Relaxed point defects in Cu3Ge (Pmmn)

Each is one defect in a periodic cell, named by the atoms that it adds and removes. Nearby atoms may have rearranged, and its site needn't be the most stable one. Unless it was free, the lattice is the bulk crystal's, which may come from another functional.

Na in place of one Ge atom (Cu48Ge15Na), relaxed in r2SCAN:
64
Lattice="8.3457 -5.2371 0 8.3457 5.2371 0 0 5.2371 9.0547" pbc="T T T"
Na 9.389 -1.309 0.71
Cu 5.216 1.309 0.729
Cu 13.562 1.309 0.729
Cu 9.389 -3.995 0.756
Ge 5.224 -1.309 0.789
Ge 13.554 -1.309 0.789
Cu 9.389 1.377 0.756
Ge 9.389 3.928 0.788
Cu 3.136 -0.022 1.531
Cu 7.296 2.641 1.531
Cu 11.481 2.641 1.531
Cu 7.296 5.215 1.531
Cu 7.252 -2.65 1.55
Cu 7.252 0.032 1.55
Cu 11.526 0.032 1.55
Cu 3.181 2.587 1.55
Cu 9.389 -2.649 3.026
Cu 5.19 0.009 3.016
Cu 9.389 0.03 3.026
Cu 13.588 0.009 3.016
Cu 5.242 2.609 3.016
Cu 9.389 2.61 3.001
Cu 13.536 2.609 3.016
Cu 9.389 5.246 3.001
Cu 7.325 -1.309 3.732
Ge 3.126 1.314 3.748
Ge 7.306 1.304 3.748
Ge 11.472 1.304 3.748
Cu 3.108 3.928 3.732
Ge 7.306 6.552 3.748
Cu 7.313 3.928 3.795
Cu 11.465 3.928 3.795
Ge 9.389 -1.309 5.323
Cu 5.216 1.309 5.272
Cu 9.389 1.311 5.262
Cu 13.562 1.309 5.272
Ge 5.191 3.928 5.325
Ge 9.389 3.928 5.311
Ge 13.587 3.928 5.325
Cu 9.389 6.545 5.262
Cu 7.276 2.617 6.04
Cu 11.502 2.617 6.04
Cu 7.276 5.239 6.04
Cu 11.502 5.239 6.04
Cu 7.326 -0.01 6.059
Cu 3.106 2.628 6.059
Cu 3.106 5.228 6.059
Cu 7.326 7.865 6.059
Cu 9.389 2.576 7.45
Cu 9.389 5.279 7.45
Cu 9.389 -0.006 7.531
Cu 5.153 2.591 7.529
Cu 13.625 2.591 7.529
Cu 5.153 5.265 7.529
Cu 13.625 5.265 7.529
Cu 9.389 7.861 7.531
Cu 7.213 3.928 8.238
Cu 11.565 3.928 8.238
Ge 7.342 1.388 8.314
Cu 3.113 3.928 8.326
Ge 7.342 6.467 8.314
Ge 11.436 6.467 8.314
Ge 3.09 6.626 8.314
Cu 7.319 9.165 8.326
